Relaxed structures from a DFT study of cyclo[C(CH2CH3)(SiH2)CHCHCHCH] adsorbed on Ru/Si-terminated CsCl-type RuSi(110)

They can include metastable forms and reference structures, such as a clean host or a free molecule. Learned potentials proposed many of the starting structures, and made any amorphous part.

A slab (C7H11Ru32Si33), relaxed in rev-vdW-DF2 with the first 32 atoms held:
83
Lattice="10.1525 0 0 -3.3842 9.5719 0 0 0 25" pbc="T T F"
Ru 0.846 1.196 6
Si 3.384 1.196 6
Ru 5.922 1.196 6
Si 8.46 1.196 6
Si 0 3.59 6
Ru 2.538 3.59 6
Si 5.076 3.59 6
Ru 7.614 3.59 6
Ru -0.846 5.982 6
Si 1.692 5.982 6
Ru 4.23 5.982 6
Si 6.768 5.982 6
Si -1.692 8.375 6
Ru 0.846 8.375 6
Si 3.384 8.375 6
Ru 5.922 8.375 6
Si 0 0 8.072
Ru 2.538 0 8.072
Si 5.076 0 8.072
Ru 7.614 0 8.072
Ru -0.846 2.393 8.072
Si 1.692 2.393 8.072
Ru 4.23 2.393 8.072
Si 6.768 2.393 8.072
Si -1.692 4.786 8.072
Ru 0.846 4.786 8.072
Si 3.384 4.786 8.072
Ru 5.922 4.786 8.072
Ru -2.538 7.179 8.072
Si 0 7.179 8.072
Ru 2.538 7.179 8.072
Si 5.076 7.179 8.072
Ru 0.868 1.164 10.117
Ru 5.877 1.236 10.135
Ru 2.537 3.599 10.138
Ru 7.633 3.567 10.114
Ru -0.796 5.959 10.131
Ru 4.226 5.974 10.078
Ru 0.802 8.401 10.133
Ru 5.924 8.379 10.079
Si 3.392 1.19 10.218
Si 8.439 1.17 10.157
Si -0.019 3.599 10.194
Si 5.089 3.6 10.214
Si 1.709 6.01 10.187
Si 6.763 5.984 10.161
Si -1.699 8.355 10.207
Si 3.407 8.367 10.171
Si 1.714 2.348 12.048
Ru 7.619 0.011 12.114
Ru 5.935 4.825 12.127
Ru 2.571 7.204 12.118
Ru 7.575 7.157 12.12
Ru -0.781 2.413 12.186
Si 3.413 4.834 12.201
Si -0.02 7.163 12.246
Si 1.744 9.55 12.169
Si 6.753 9.56 12.239
Ru 2.551 0.028 12.318
Ru 4.167 2.384 12.316
Si 6.806 2.433 12.269
Ru 0.835 4.794 12.273
Si 8.428 4.794 12.297
Si 5.071 7.196 12.392
H 1.035 4.713 14.006
Si 0.373 3.133 14.168
C 3.384 0.291 14.413
C 4.217 1.526 14.409
C 2.018 0.678 14.49
C 3.345 2.648 14.477
H 5.245 1.525 14.773
H 3.693 3.619 14.831
H 0.389 8.91 14.774
H 1.254 -0.001 14.875
C 1.942 2.165 14.86
H -0.444 3.493 15.375
C 1.847 2.204 16.426
H 0.87 1.779 16.717
H 1.304 4.316 16.661
H 2.618 1.519 16.824
H 3.032 3.979 16.918
C 2.018 3.582 17.065
H 1.844 3.518 18.149

A slab (C7H11Ru32Si33), relaxed in rev-vdW-DF2 with the first 32 atoms held:
83
Lattice="10.1525 0 0 -3.3842 9.5719 0 0 0 25" pbc="T T F"
Ru 0.846 1.196 6
Si 3.384 1.196 6
Ru 5.922 1.196 6
Si 8.46 1.196 6
Si 0 3.59 6
Ru 2.538 3.59 6
Si 5.076 3.59 6
Ru 7.614 3.59 6
Ru -0.846 5.982 6
Si 1.692 5.982 6
Ru 4.23 5.982 6
Si 6.768 5.982 6
Si -1.692 8.375 6
Ru 0.846 8.375 6
Si 3.384 8.375 6
Ru 5.922 8.375 6
Si 0 0 8.072
Ru 2.538 0 8.072
Si 5.076 0 8.072
Ru 7.614 0 8.072
Ru -0.846 2.393 8.072
Si 1.692 2.393 8.072
Ru 4.23 2.393 8.072
Si 6.768 2.393 8.072
Si -1.692 4.786 8.072
Ru 0.846 4.786 8.072
Si 3.384 4.786 8.072
Ru 5.922 4.786 8.072
Ru -2.538 7.179 8.072
Si 0 7.179 8.072
Ru 2.538 7.179 8.072
Si 5.076 7.179 8.072
Ru 0.802 1.222 10.133
Ru 5.924 1.2 10.079
Ru 2.492 3.63 10.136
Ru 7.635 3.557 10.118
Ru -0.847 5.992 10.137
Ru 4.249 5.96 10.114
Ru 0.843 8.367 10.078
Ru 5.973 8.351 10.132
Si 3.407 1.188 10.171
Si 8.454 1.176 10.207
Si 0.008 3.583 10.218
Si 5.054 3.562 10.156
Si 1.704 5.994 10.214
Si 6.749 5.991 10.195
Si -1.674 8.402 10.185
Si 3.38 8.377 10.162
Si -1.67 4.741 12.047
Ru 2.571 0.024 12.117
Ru 4.234 2.404 12.115
Ru 2.552 7.218 12.127
Ru 4.192 9.55 12.12
Si 1.743 2.37 12.168
Si 6.753 2.381 12.24
Ru 5.985 4.806 12.187
Si 0.031 7.227 12.202
Si 6.749 9.553 12.246
Ru -0.832 2.421 12.316
Ru 0.779 4.781 12.318
Si 3.42 4.826 12.269
Si 5.046 7.187 12.301
Ru 7.608 7.183 12.274
Si 5.071 0.018 12.392
H -2.321 7.094 14
Si 7.137 5.523 14.165
C 0.008 2.683 14.408
C 0.83 3.928 14.404
C 8.793 3.056 14.502
C -0.055 5.039 14.489
H 0.411 1.734 14.763
H 1.858 3.934 14.771
H 8.037 2.365 14.883
C -1.453 4.54 14.866
H 0.278 6.01 14.862
H 6.354 5.924 15.382
C -1.605 4.655 16.425
H 7.557 4.246 16.692
H -1.646 5.729 16.677
H -0.486 2.895 17.106
H 0.464 4.398 17.107
C -0.536 3.979 17.285
H -0.773 4.129 18.348
